Relaxed point defects in CrN2 (P63/mmc)

Each is one defect in a periodic cell, named by the atoms that it adds and removes. Nearby atoms may have rearranged, and its site needn't be the most stable one. Unless it was free, the lattice is the bulk crystal's, which may come from another functional.

One interstitial N atom (Cr36N73, charge +3), loosely relaxed in r2SCAN:
109
Lattice="-2.714 9.4015 0 6.785 -2.3504 7.32 6.785 -2.3504 -7.32" pbc="T T T"
Cr 5.431 1.581 -5.496
Cr 4.069 3.934 -5.495
Cr 6.862 -0.698 -5.447
Cr 5.566 6.294 -5.426
N 6.82 -2.335 -4.349
N 5.425 0.022 -4.326
N 8.18 0.039 -4.311
N 4.077 2.362 -4.331
N 6.785 2.361 -4.334
N 2.71 4.692 -4.323
N 5.439 4.683 -4.328
N 6.794 -2.346 -3.01
N 9.528 -2.33 -2.975
N 2.709 0.014 -2.981
N 5.439 0.008 -2.997
N 8.162 0.01 -2.988
N 4.079 2.361 -2.996
N 6.781 2.354 -3.001
N 2.716 4.708 -2.994
N 5.427 4.709 -3
N 8.113 4.701 -3.025
N 1.363 7.062 -2.989
Cr 5.443 -1.559 -1.837
Cr 8.144 -1.564 -1.835
Cr 10.874 -1.555 -1.824
Cr 1.34 0.772 -1.794
Cr 4.093 0.795 -1.829
Cr 6.794 0.785 -1.834
Cr 9.496 0.768 -1.834
Cr 2.736 3.15 -1.826
Cr 5.429 3.138 -1.835
Cr 8.123 3.121 -1.844
Cr 1.365 5.49 -1.83
Cr 4.076 5.489 -1.84
Cr 6.765 5.485 -1.836
Cr 0.011 7.842 -1.823
N 6.795 -2.35 -0.676
N 9.497 -2.346 -0.667
N 12.22 -2.347 -0.669
N 2.789 -0.003 -0.653
N 5.449 0.001 -0.669
N 8.147 -0.012 -0.666
N 10.863 0 -0.667
N 6.779 2.343 -0.668
N 9.464 2.297 -0.68
N 1.39 2.404 -0.655
N 4.087 2.357 -0.664
N 0.009 4.71 -0.668
N 2.723 4.718 -0.671
N 5.424 4.705 -0.671
N 8.075 4.697 -0.682
N -1.348 7.06 -0.669
N 1.375 7.054 -0.67
N 10.521 4.521 0.444
N 6.805 -2.341 0.655
N 9.509 -2.34 0.666
N 12.229 -2.337 0.67
N 2.893 0.013 0.68
N 5.476 0.01 0.663
N 8.158 -0.005 0.666
N 10.862 0.009 0.667
N 0.757 0.398 0.656
N 9.467 2.302 0.654
N 4.112 2.375 0.667
N 6.792 2.352 0.663
N 1.447 2.484 0.676
N 0.004 4.718 0.665
N 2.741 4.732 0.66
N 5.436 4.711 0.66
N 8.085 4.701 0.652
N -1.339 7.07 0.67
N 1.384 7.053 0.662
Cr 10.862 -3.136 1.833
Cr 4.136 -0.776 1.83
Cr 6.813 -0.778 1.828
Cr 9.509 -0.78 1.834
Cr 2.779 1.603 1.84
Cr 5.453 1.577 1.829
Cr 8.141 1.551 1.836
Cr 4.091 3.932 1.828
Cr 6.779 3.919 1.828
Cr 9.424 3.872 1.815
Cr 1.385 3.962 1.824
Cr 0.008 6.271 1.819
Cr 2.739 6.278 1.818
Cr 5.441 6.27 1.825
N 6.796 -2.347 2.974
N 9.5 -2.345 3.002
N 2.784 0.014 3.022
N 5.46 0.013 2.986
N 8.154 -0.013 3.009
N 6.792 2.348 2.996
N 4.104 2.368 2.999
N 2.723 4.709 2.977
N 5.438 4.7 2.987
N 8.134 4.705 2.999
N 1.359 7.04 2.967
N 5.438 0.029 4.314
N 8.157 -0.015 4.344
N 4.093 2.355 4.332
N 6.796 2.351 4.33
N 2.706 4.684 4.302
N 5.447 4.69 4.316
N 4.056 7.046 4.294
Cr 5.327 -1.543 5.418
Cr 4.041 5.399 5.43
Cr 6.796 0.785 5.497
Cr 5.444 3.137 5.494
N 3.768 6.897 6.428

One interstitial N atom (Cr36N73, charge -1, atomic moments summing to 1.8 μB), loosely relaxed in r2SCAN:
109
Lattice="-2.714 9.4015 0 6.785 -2.3504 7.32 6.785 -2.3504 -7.32" pbc="T T T"
N 6.786 -1.987 -6.889
N 4.076 6.208 -6.506
Cr 6.788 -0.697 -5.511
Cr 5.423 1.56 -5.484
Cr 4.068 3.833 -5.473
Cr 5.548 6.178 -5.402
N 5.426 0.004 -4.323
N 8.151 0.012 -4.323
N 4.069 2.317 -4.314
N 6.798 2.334 -4.319
N 2.697 4.641 -4.309
N 5.441 4.634 -4.306
N 4.073 7.03 -4.339
N 6.785 -2.338 -3.001
N 9.513 -2.335 -2.975
N 2.73 0.005 -2.998
N 5.431 0.002 -2.988
N 8.145 0.007 -2.988
N 4.078 2.343 -2.978
N 6.794 2.347 -2.981
N 2.712 4.692 -2.978
N 5.433 4.676 -2.974
N 8.131 4.71 -2.999
N 1.334 7.068 -2.969
Cr 1.4 0.856 -1.897
Cr 5.429 -1.562 -1.828
Cr 8.141 -1.564 -1.833
Cr 10.851 -1.537 -1.831
Cr 4.08 0.782 -1.825
Cr 6.787 0.785 -1.827
Cr 9.501 0.79 -1.826
Cr 5.433 3.129 -1.818
Cr 8.146 3.14 -1.821
Cr 2.724 3.152 -1.825
Cr 1.357 5.494 -1.821
Cr 4.072 5.489 -1.834
Cr 6.78 5.484 -1.826
Cr -0.01 7.845 -1.812
N 6.786 -2.349 -0.677
N 9.497 -2.348 -0.671
N 12.194 -2.303 -0.682
N 2.715 0.012 -0.666
N 5.433 0.004 -0.671
N 8.137 -0.006 -0.672
N 10.852 0.006 -0.666
N 1.378 2.396 -0.678
N 4.074 2.354 -0.666
N 6.784 2.352 -0.663
N 0.007 4.705 -0.664
N 2.721 4.713 -0.664
N 5.424 4.703 -0.667
N 8.139 4.71 -0.669
N 1.361 7.057 -0.662
N 9.463 2.322 -0.639
N -1.327 7.023 -0.636
N 9.497 -2.356 0.667
N 6.786 -2.349 0.661
N 12.19 -2.304 0.657
N 2.728 0.004 0.676
N 5.435 0.01 0.665
N 8.13 -0.02 0.665
N 10.851 -0.024 0.671
N 9.407 2.228 0.685
N 1.388 2.403 0.661
N 4.069 2.362 0.672
N 6.77 2.356 0.677
N 0.017 4.686 0.675
N 2.722 4.715 0.674
N 5.416 4.707 0.67
N 8.126 4.7 0.672
N -1.268 6.924 0.688
N 1.371 7.054 0.677
Cr 10.857 -3.131 1.828
Cr 4.1 -0.767 1.831
Cr 6.785 -0.786 1.818
Cr 9.495 -0.803 1.828
Cr 8.099 1.527 1.833
Cr 2.718 1.583 1.832
Cr 5.419 1.582 1.826
Cr 1.378 3.925 1.839
Cr 4.067 3.931 1.837
Cr 6.747 3.935 1.84
Cr 0.041 6.222 1.84
Cr 2.724 6.272 1.829
Cr 5.425 6.266 1.825
Cr 9.38 3.833 1.915
N 9.503 -2.356 2.983
N 6.786 -2.343 2.966
N 2.761 0.021 3.013
N 5.434 0.026 2.973
N 8.137 -0.006 2.977
N 4.068 2.366 2.991
N 6.767 2.359 2.993
N 2.726 4.716 3.005
N 5.407 4.716 3.009
N 8.09 4.717 3.018
N 1.366 7.055 2.984
N 6.786 -2.308 4.292
N 8.157 0.036 4.31
N 5.418 0.05 4.307
N 4.067 2.371 4.329
N 6.78 2.371 4.331
N 2.727 4.72 4.346
N 5.408 4.723 4.35
Cr 5.383 -1.489 5.418
Cr 6.786 0.812 5.481
Cr 5.424 3.144 5.496
Cr 4.068 5.528 5.514
N 6.779 -2.1 6.442

One interstitial N atom (Cr36N73, charge -3), loosely relaxed in r2SCAN:
109
Lattice="-2.714 9.4015 0 6.785 -2.3504 7.32 6.785 -2.3504 -7.32" pbc="T T T"
N 3.97 6.744 -6.587
N 7.116 -1.793 -5.501
Cr 6.908 -0.026 -5.491
Cr 5.274 1.613 -5.495
Cr 4.032 3.872 -5.493
Cr 5.455 6.071 -5.492
N 3.975 6.741 -4.388
N 5.374 0.01 -4.322
N 8.292 0.115 -4.279
N 4.019 2.343 -4.313
N 6.805 2.301 -4.348
N 2.655 4.598 -4.317
N 5.457 4.59 -4.325
N 6.779 -2.348 -3.077
N 9.497 -2.354 -3.014
N 2.701 0.001 -2.979
N 5.397 0.019 -2.987
N 8.213 0.044 -2.964
N 4.058 2.347 -2.979
N 6.799 2.335 -3.008
N 2.705 4.671 -2.987
N 5.445 4.665 -2.992
N 8.153 4.699 -2.992
N 1.344 7.047 -2.994
Cr 5.422 -1.57 -1.855
Cr 8.142 -1.569 -1.868
Cr 4.084 5.491 -1.859
Cr 10.844 -1.564 -1.848
Cr 1.357 0.78 -1.795
Cr 4.059 0.783 -1.816
Cr 6.79 0.783 -1.833
Cr 9.529 0.79 -1.823
Cr 2.741 3.139 -1.839
Cr 5.44 3.12 -1.833
Cr 8.15 3.13 -1.832
Cr 1.364 5.485 -1.831
Cr 6.789 5.482 -1.841
Cr 0.006 7.832 -1.824
N 6.789 -2.342 -0.702
N 9.484 -2.35 -0.685
N 12.176 -2.331 -0.675
N 5.424 -0.006 -0.678
N 8.142 -0.011 -0.685
N 10.844 -0.004 -0.687
N 6.788 2.34 -0.672
N 9.487 2.324 -0.679
N 1.426 2.394 -0.698
N 4.096 2.358 -0.669
N 0.014 4.685 -0.652
N 2.759 4.727 -0.691
N 5.437 4.706 -0.685
N 8.129 4.695 -0.671
N -1.341 7.015 -0.67
N 1.366 7.047 -0.669
N 2.713 -0.006 -0.648
N 6.793 -2.331 0.646
N 10.804 -0.006 0.647
N 1.503 2.475 0.615
N 2.809 4.769 0.643
N 9.478 -2.351 0.656
N 12.152 -2.341 0.659
N 2.694 0.002 0.691
N 5.417 -0.005 0.665
N 8.117 -0.032 0.653
N 6.781 2.335 0.67
N 9.44 2.251 0.653
N 4.121 2.38 0.668
N 0.02 4.655 0.685
N 5.45 4.722 0.656
N 8.111 4.69 0.67
N -1.327 6.942 0.662
N 1.37 7.051 0.672
Cr 10.803 -3.146 1.828
Cr 4.071 -0.784 1.83
Cr 6.776 -0.79 1.829
Cr 9.457 -0.789 1.828
Cr 8.113 1.491 1.828
Cr 5.439 1.564 1.827
Cr 2.789 1.653 1.831
Cr 9.324 3.712 1.828
Cr 6.768 3.918 1.828
Cr 1.564 4.037 1.829
Cr 4.138 3.962 1.829
Cr 0.027 6.208 1.83
Cr 2.761 6.304 1.828
Cr 5.421 6.288 1.828
N 9.477 -2.352 2.999
N 6.792 -2.333 3.01
N 2.694 0.003 2.966
N 5.418 -0.005 2.992
N 8.116 -0.034 3.004
N 6.781 2.335 2.988
N 4.12 2.381 2.986
N 5.449 4.722 3
N 8.111 4.691 2.985
N 2.809 4.767 3.016
N 1.37 7.049 2.985
N 5.426 0 4.335
N 8.143 -0.013 4.342
N 6.789 2.343 4.328
N 4.098 2.361 4.325
N 2.763 4.729 4.35
N 5.439 4.709 4.341
N 6.79 -2.34 4.358
Cr 5.426 -1.566 5.511
Cr 6.792 0.783 5.49
Cr 5.44 3.119 5.49
Cr 4.087 5.497 5.519
N 6.778 -2.346 6.732

One interstitial N atom (Cr36N73, charge +2, atomic moments summing to 0.9 μB), loosely relaxed in r2SCAN:
109
Lattice="-2.714 9.4015 0 6.785 -2.3504 7.32 6.785 -2.3504 -7.32" pbc="T T T"
N 3.717 7.019 -6.856
Cr 6.801 -0.742 -5.505
Cr 5.436 1.574 -5.496
Cr 4.07 3.925 -5.491
Cr 5.614 6.239 -5.367
N 4.103 7.022 -4.356
N 5.433 0.005 -4.332
N 8.165 0.008 -4.336
N 6.79 2.346 -4.33
N 4.078 2.355 -4.33
N 2.71 4.698 -4.327
N 5.443 4.651 -4.313
N 9.533 -2.328 -2.968
N 2.723 0.003 -2.976
N 5.445 -0.003 -3
N 8.154 -0.001 -3.004
N 6.782 2.348 -2.996
N 4.079 2.353 -2.995
N 2.714 4.706 -2.995
N 5.426 4.689 -2.984
N 8.101 4.693 -3.026
N 4.077 7.042 -3.015
N 1.362 7.059 -2.993
Cr 5.443 -1.569 -1.84
Cr 8.145 -1.564 -1.839
Cr 10.864 -1.536 -1.825
Cr 1.339 0.775 -1.802
Cr 4.104 0.79 -1.832
Cr 6.8 0.782 -1.838
Cr 9.498 0.783 -1.837
Cr 2.728 3.144 -1.831
Cr 5.428 3.131 -1.826
Cr 8.125 3.133 -1.84
Cr 1.364 5.49 -1.832
Cr 4.072 5.486 -1.839
Cr 6.761 5.487 -1.834
Cr 0.016 7.837 -1.82
N 6.796 -2.354 -0.678
N 9.498 -2.338 -0.668
N 12.202 -2.327 -0.682
N 5.466 -0.002 -0.676
N 8.153 -0.003 -0.672
N 10.86 0.017 -0.666
N 6.784 2.345 -0.67
N 9.479 2.335 -0.675
N 1.366 2.392 -0.666
N 4.079 2.354 -0.667
N 0.003 4.713 -0.674
N 2.718 4.707 -0.672
N 5.422 4.704 -0.667
N 8.077 4.706 -0.681
N 1.379 7.048 -0.67
N -1.356 7.081 -0.654
N 2.826 -0.016 -0.648
N 6.804 -2.348 0.657
N 9.502 -2.338 0.668
N 12.206 -2.323 0.656
N 2.964 -0.004 0.677
N 5.492 0.008 0.659
N 8.162 0 0.664
N 10.862 0.014 0.67
N 0.874 0.194 0.697
N 9.483 2.325 0.661
N 1.39 2.443 0.663
N 4.098 2.371 0.666
N 6.793 2.354 0.664
N 0.004 4.709 0.661
N 2.731 4.713 0.662
N 5.427 4.71 0.667
N 8.08 4.709 0.655
N 1.387 7.04 0.665
N -1.338 7.054 0.685
Cr 10.854 -3.124 1.832
Cr 4.168 -0.786 1.831
Cr 6.82 -0.777 1.824
Cr 9.51 -0.779 1.834
Cr 2.768 1.583 1.834
Cr 5.452 1.581 1.822
Cr 8.146 1.559 1.832
Cr 1.368 3.941 1.823
Cr 4.083 3.929 1.828
Cr 6.774 3.922 1.829
Cr 9.438 3.884 1.822
Cr 0.011 6.249 1.823
Cr 2.733 6.265 1.819
Cr 5.439 6.274 1.827
N 6.793 -2.345 2.97
N 9.5 -2.343 3.005
N 2.82 0.02 3.026
N 5.473 0.027 2.98
N 8.157 -0.007 3.004
N 4.095 2.37 2.992
N 6.79 2.357 2.992
N 2.72 4.703 2.98
N 5.43 4.71 2.994
N 8.13 4.71 2.993
N 1.359 7.033 2.966
N 5.435 0.048 4.309
N 8.15 0.009 4.34
N 4.082 2.368 4.328
N 6.79 2.365 4.327
N 2.704 4.698 4.312
N 5.429 4.714 4.33
N 4.032 7.061 4.295
Cr 5.306 -1.519 5.395
Cr 6.785 0.802 5.485
Cr 5.433 3.155 5.494
Cr 4.03 5.463 5.454
N 3.771 7.046 6.441

One interstitial N atom (Cr36N73, charge -2, atomic moments summing to 0.9 μB), loosely relaxed in r2SCAN:
109
Lattice="-2.714 9.4015 0 6.785 -2.3504 7.32 6.785 -2.3504 -7.32" pbc="T T T"
N 6.769 -1.908 -6.902
N 4.042 6.269 -6.508
Cr 6.841 -0.648 -5.513
Cr 5.43 1.571 -5.483
Cr 4.068 3.847 -5.465
Cr 5.466 6.124 -5.411
N 5.426 0.004 -4.331
N 8.172 0.026 -4.315
N 4.071 2.317 -4.315
N 6.803 2.333 -4.317
N 2.685 4.596 -4.285
N 5.448 4.628 -4.295
N 4.063 7.044 -4.348
N 6.784 -2.338 -3.008
N 9.5 -2.339 -2.987
N 2.726 0.003 -2.999
N 5.428 0.003 -2.996
N 8.156 0.014 -2.982
N 4.08 2.34 -2.976
N 6.797 2.346 -2.978
N 2.713 4.674 -2.957
N 5.436 4.673 -2.962
N 8.132 4.709 -2.997
N 1.348 7.058 -2.985
Cr 1.404 0.857 -1.906
Cr 5.429 -1.563 -1.836
Cr 8.138 -1.565 -1.838
Cr 10.844 -1.531 -1.834
Cr 4.075 0.776 -1.822
Cr 6.785 0.783 -1.826
Cr 9.504 0.792 -1.824
Cr 2.731 3.146 -1.82
Cr 5.437 3.124 -1.814
Cr 8.15 3.142 -1.817
Cr 1.36 5.492 -1.82
Cr 4.075 5.489 -1.83
Cr 6.783 5.485 -1.828
Cr -0.006 7.842 -1.817
N 6.784 -2.349 -0.68
N 9.492 -2.345 -0.678
N 12.186 -2.291 -0.68
N 2.698 0.001 -0.66
N 5.427 0.001 -0.672
N 8.135 -0.01 -0.675
N 10.852 0.011 -0.662
N 4.079 2.35 -0.665
N 6.789 2.349 -0.661
N 1.39 2.404 -0.684
N 0.008 4.707 -0.664
N 2.727 4.713 -0.662
N 5.431 4.701 -0.664
N 8.149 4.714 -0.662
N 1.359 7.056 -0.666
N 9.471 2.316 -0.638
N -1.334 7.027 -0.636
N 9.489 -2.35 0.662
N 6.782 -2.35 0.658
N 12.184 -2.292 0.659
N 2.689 -0.012 0.682
N 5.42 0.006 0.665
N 8.12 -0.03 0.661
N 10.853 -0.016 0.677
N 9.412 2.202 0.685
N 1.414 2.42 0.654
N 4.075 2.359 0.675
N 6.777 2.35 0.679
N 0.021 4.687 0.675
N 2.733 4.721 0.676
N 5.431 4.705 0.674
N 8.16 4.704 0.678
N -1.278 6.927 0.688
N 1.365 7.054 0.674
Cr 10.838 -3.119 1.82
Cr 4.074 -0.775 1.83
Cr 6.77 -0.792 1.819
Cr 9.485 -0.797 1.829
Cr 8.098 1.499 1.836
Cr 2.723 1.585 1.827
Cr 5.422 1.577 1.826
Cr 1.397 3.94 1.842
Cr 4.077 3.934 1.839
Cr 6.769 3.922 1.839
Cr 0.037 6.221 1.841
Cr 2.722 6.276 1.829
Cr 5.42 6.271 1.824
Cr 9.431 3.72 1.925
N 9.498 -2.355 2.983
N 6.782 -2.344 2.967
N 2.715 0.004 2.996
N 5.417 0.026 2.97
N 8.125 -0.017 2.981
N 4.073 2.365 2.99
N 6.771 2.353 2.992
N 2.736 4.723 3.01
N 5.422 4.716 3.007
N 8.132 4.699 2.998
N 1.358 7.054 2.984
N 6.783 -2.301 4.294
N 8.152 0.034 4.313
N 5.411 0.054 4.305
N 4.069 2.376 4.329
N 6.781 2.371 4.331
N 5.413 4.726 4.349
N 2.734 4.727 4.353
Cr 5.381 -1.484 5.411
Cr 6.784 0.816 5.479
Cr 5.425 3.146 5.495
Cr 4.072 5.543 5.524
N 6.784 -2.061 6.447

Cr in place of one N atom (Cr37N71, charge +1), loosely relaxed in r2SCAN:
108
Lattice="-2.714 9.4015 0 6.785 -2.3504 7.32 6.785 -2.3504 -7.32" pbc="T T T"
Cr 4.081 6.16 -6.855
Cr 6.787 -0.853 -5.485
Cr 5.435 1.545 -5.492
Cr 4.073 3.865 -5.471
Cr 5.545 6.213 -5.35
N 5.449 -0.028 -4.332
N 8.129 -0.026 -4.334
N 4.077 2.324 -4.316
N 6.793 2.328 -4.328
N 2.688 4.661 -4.29
N 5.452 4.65 -4.287
N 4.077 7.008 -4.317
N 9.522 -2.336 -2.959
N 2.728 0.007 -3.004
N 5.439 -0.012 -2.995
N 8.142 -0.012 -2.996
N 4.077 2.341 -2.982
N 6.785 2.341 -2.992
N 2.711 4.683 -2.962
N 5.431 4.672 -2.957
N 8.128 4.7 -3.002
N 4.072 7.041 -2.967
N 1.335 7.068 -2.959
Cr 1.377 0.816 -1.889
Cr 5.429 -1.57 -1.824
Cr 8.145 -1.569 -1.826
Cr 10.864 -1.553 -1.821
Cr 4.08 0.776 -1.829
Cr 6.791 0.779 -1.833
Cr 9.501 0.781 -1.844
Cr 2.716 3.13 -1.824
Cr 5.432 3.118 -1.818
Cr 8.135 3.137 -1.837
Cr 1.35 5.482 -1.821
Cr 4.071 5.478 -1.819
Cr 6.787 5.479 -1.818
Cr -0.004 7.849 -1.822
N 9.508 -2.35 -0.665
N 12.21 -2.35 -0.676
N 2.712 0.006 -0.663
N 5.433 -0.003 -0.674
N 8.147 -0.002 -0.676
N 10.858 0.003 -0.668
N 1.364 2.347 -0.677
N 4.069 2.341 -0.667
N 6.787 2.344 -0.667
N 9.482 2.344 -0.704
N -0.005 4.691 -0.673
N 2.71 4.693 -0.666
N 5.429 4.692 -0.665
N 8.144 4.702 -0.664
N -1.348 7.044 -0.698
N 1.352 7.05 -0.663
N 4.073 7.046 -0.672
N 9.507 -2.352 0.669
N 12.234 -2.391 0.66
N 2.722 0.001 0.685
N 5.431 0.003 0.661
N 8.146 0.001 0.66
N 10.862 -0.019 0.668
N 1.34 2.308 0.659
N 4.066 2.347 0.669
N 6.784 2.351 0.67
N 9.526 2.352 0.656
N -0.001 4.678 0.664
N 2.706 4.688 0.668
N 5.425 4.696 0.669
N 8.138 4.701 0.683
N -1.378 7.042 0.663
N 1.356 7.045 0.672
N 4.072 7.047 0.66
Cr 10.862 -3.135 1.831
Cr 4.089 -0.783 1.831
Cr 6.787 -0.779 1.808
Cr 9.504 -0.784 1.826
Cr 2.713 1.564 1.83
Cr 5.426 1.567 1.824
Cr 8.136 1.558 1.835
Cr 1.351 3.893 1.823
Cr 4.066 3.913 1.826
Cr 6.767 3.918 1.835
Cr 0.003 6.243 1.836
Cr 2.708 6.258 1.816
Cr 5.432 6.265 1.816
Cr 9.386 3.869 1.963
N 6.783 -2.346 2.934
N 9.502 -2.35 2.98
N 2.772 0.035 3.035
N 5.436 0.008 2.975
N 8.134 0.002 2.978
N 6.776 2.343 2.992
N 4.069 2.355 2.986
N 2.704 4.69 2.973
N 5.418 4.703 2.98
N 8.088 4.736 3.035
N 1.357 7.035 2.983
N 6.784 -2.325 4.255
N 5.422 0.023 4.309
N 8.155 0.013 4.309
N 6.783 2.349 4.328
N 4.072 2.355 4.322
N 2.705 4.7 4.308
N 5.427 4.707 4.314
Cr 5.404 -1.531 5.428
Cr 4.066 5.516 5.409
Cr 6.784 0.777 5.481
Cr 5.424 3.132 5.48
N 6.778 -2.204 6.448

Cr in place of one N atom (Cr37N71, charge +3), loosely relaxed in r2SCAN:
108
Lattice="-2.714 9.4015 0 6.785 -2.3504 7.32 6.785 -2.3504 -7.32" pbc="T T T"
Cr 4.08 6.035 -6.922
Cr 6.787 -0.828 -5.485
Cr 5.435 1.554 -5.492
Cr 4.073 3.86 -5.466
Cr 5.522 6.238 -5.363
N 5.456 -0.016 -4.326
N 8.119 -0.017 -4.327
N 4.074 2.325 -4.311
N 6.795 2.337 -4.326
N 2.692 4.671 -4.293
N 5.447 4.664 -4.291
N 4.075 7.027 -4.318
N 9.515 -2.342 -2.963
N 2.73 0.008 -3.003
N 5.442 -0.009 -2.994
N 8.139 -0.013 -2.995
N 4.078 2.342 -2.98
N 6.785 2.347 -2.992
N 2.713 4.688 -2.967
N 5.427 4.68 -2.963
N 8.13 4.704 -3
N 4.073 7.048 -2.973
N 1.341 7.066 -2.964
Cr 1.372 0.81 -1.873
Cr 5.432 -1.569 -1.825
Cr 8.143 -1.572 -1.825
Cr 10.862 -1.558 -1.824
Cr 4.081 0.776 -1.828
Cr 6.79 0.781 -1.832
Cr 9.5 0.777 -1.845
Cr 2.715 3.13 -1.825
Cr 5.43 3.123 -1.819
Cr 8.135 3.138 -1.84
Cr 1.353 5.48 -1.821
Cr 4.07 5.482 -1.82
Cr 6.783 5.476 -1.817
Cr -0.004 7.847 -1.829
N 9.508 -2.351 -0.663
N 12.208 -2.343 -0.674
N 2.714 0.007 -0.664
N 5.435 -0.003 -0.672
N 8.144 -0.003 -0.673
N 10.857 -0.002 -0.669
N 4.067 2.342 -0.666
N 6.784 2.346 -0.668
N 9.467 2.329 -0.71
N 1.365 2.354 -0.676
N -0.003 4.692 -0.672
N 2.709 4.693 -0.666
N 5.425 4.693 -0.663
N 8.141 4.704 -0.664
N -1.331 7.027 -0.703
N 4.072 7.049 -0.669
N 1.353 7.051 -0.666
N 9.512 -2.354 0.669
N 12.233 -2.373 0.659
N 2.726 0.004 0.678
N 5.432 0.002 0.661
N 8.145 -0.001 0.662
N 10.86 -0.021 0.665
N 1.341 2.324 0.657
N 4.061 2.343 0.668
N 6.78 2.348 0.667
N 9.501 2.335 0.654
N 0.003 4.686 0.664
N 2.712 4.691 0.665
N 5.423 4.696 0.667
N 8.136 4.705 0.678
N -1.351 7.025 0.662
N 1.36 7.045 0.666
N 4.075 7.047 0.66
Cr 10.871 -3.138 1.831
Cr 4.086 -0.783 1.831
Cr 6.786 -0.783 1.813
Cr 9.505 -0.784 1.827
Cr 2.7 1.558 1.832
Cr 5.421 1.566 1.825
Cr 8.129 1.559 1.836
Cr 1.35 3.898 1.822
Cr 4.065 3.91 1.825
Cr 6.772 3.917 1.831
Cr 0.015 6.251 1.84
Cr 2.713 6.263 1.816
Cr 5.434 6.266 1.817
Cr 9.408 3.891 1.951
N 6.786 -2.347 2.948
N 9.504 -2.352 2.984
N 2.771 0.027 3.036
N 5.435 0.004 2.98
N 8.131 0.002 2.983
N 4.063 2.347 2.986
N 6.774 2.34 2.993
N 2.707 4.693 2.971
N 5.418 4.699 2.977
N 8.089 4.73 3.034
N 1.362 7.037 2.989
N 6.784 -2.329 4.27
N 5.424 0.018 4.312
N 8.153 0.01 4.312
N 4.069 2.35 4.32
N 6.785 2.349 4.326
N 2.706 4.699 4.301
N 5.424 4.701 4.306
Cr 5.41 -1.536 5.446
Cr 4.067 5.51 5.396
Cr 6.784 0.779 5.481
Cr 5.423 3.127 5.477
N 6.779 -2.163 6.527

Cr in place of one N atom (Cr37N71, charge -1), loosely relaxed in r2SCAN:
108
Lattice="-2.714 9.4015 0 6.785 -2.3504 7.32 6.785 -2.3504 -7.32" pbc="T T T"
Cr 5.376 1.584 -5.478
Cr 4.059 3.908 -5.483
Cr 2.76 6.298 -5.48
Cr 6.689 -0.616 -5.388
Cr 5.527 6.106 -5.387
N 6.827 -2.323 -4.354
N 5.33 0.039 -4.271
N 8.155 0.022 -4.309
N 6.772 2.325 -4.32
N 4.035 2.352 -4.319
N 5.416 4.599 -4.273
N 2.717 4.724 -4.329
N 6.788 -2.346 -2.99
N 9.508 -2.347 -2.973
N 2.692 -0.007 -2.994
N 8.146 0.007 -2.973
N 4.051 2.347 -2.981
N 6.774 2.335 -2.983
N 2.713 4.703 -2.992
N 5.412 4.651 -2.952
N 8.115 4.689 -3.004
N 1.357 7.047 -2.992
N 5.375 0.016 -2.949
Cr 5.417 -1.57 -1.824
Cr 8.134 -1.569 -1.83
Cr 10.849 -1.565 -1.823
Cr 4.043 0.786 -1.811
Cr 6.775 0.78 -1.817
Cr 9.49 0.781 -1.825
Cr 2.705 3.135 -1.831
Cr 5.419 3.114 -1.807
Cr 8.135 3.129 -1.834
Cr 1.351 5.477 -1.829
Cr 4.064 5.481 -1.826
Cr 6.771 5.474 -1.824
Cr -0.008 7.819 -1.831
N 9.491 -2.355 -0.669
N 12.188 -2.352 -0.671
N 2.711 -0.019 -0.681
N 5.413 0 -0.661
N 8.135 -0.001 -0.667
N 10.843 0 -0.668
N 6.787 2.345 -0.664
N 9.496 2.345 -0.676
N 1.346 2.363 -0.689
N 4.06 2.351 -0.662
N -0.012 4.688 -0.668
N 2.708 4.697 -0.67
N 5.422 4.691 -0.662
N 8.132 4.701 -0.673
N -1.369 7.03 -0.672
N 1.347 7.038 -0.668
N 4.062 7.05 -0.676
Cr 0.742 0.429 0.581
N 9.487 -2.353 0.669
N 12.177 -2.327 0.675
N 2.71 0.006 0.678
N 5.423 0.003 0.676
N 8.137 0.008 0.671
N 10.83 0.008 0.67
N 1.365 2.337 0.67
N 4.086 2.362 0.676
N 6.798 2.357 0.674
N 9.517 2.387 0.663
N -0.016 4.679 0.672
N 2.709 4.695 0.668
N 5.433 4.698 0.674
N 8.178 4.705 0.664
N -1.354 7.012 0.674
N 1.344 7.034 0.672
N 4.062 7.051 0.661
Cr 10.836 -3.126 1.836
Cr 4.08 -0.794 1.838
Cr 6.78 -0.777 1.82
Cr 9.479 -0.784 1.831
Cr 2.764 1.592 1.845
Cr 5.436 1.576 1.832
Cr 8.149 1.578 1.829
Cr 1.355 3.916 1.836
Cr 4.077 3.917 1.832
Cr 6.8 3.92 1.828
Cr -0.006 6.213 1.836
Cr 2.705 6.26 1.816
Cr 5.42 6.264 1.819
N 4.057 7.047 2.945
N 9.473 -2.356 2.987
N 2.746 -0.005 3.013
N 5.427 0.002 2.985
N 8.13 0.005 2.984
N 4.09 2.36 3.004
N 6.795 2.355 2.99
N 2.704 4.696 2.98
N 5.435 4.696 2.983
N 8.16 4.698 2.99
N 1.344 7.031 2.98
N 5.415 0.007 4.323
N 8.128 -0.003 4.322
N 6.784 2.349 4.328
N 4.072 2.352 4.34
N 2.696 4.684 4.317
N 5.429 4.687 4.321
N 4.041 7.038 4.273
Cr 5.387 -1.572 5.442
Cr 8.1 -1.587 5.449
Cr 4.048 5.455 5.44
Cr 6.769 0.783 5.487
Cr 5.425 3.126 5.492
N 3.946 6.981 6.486
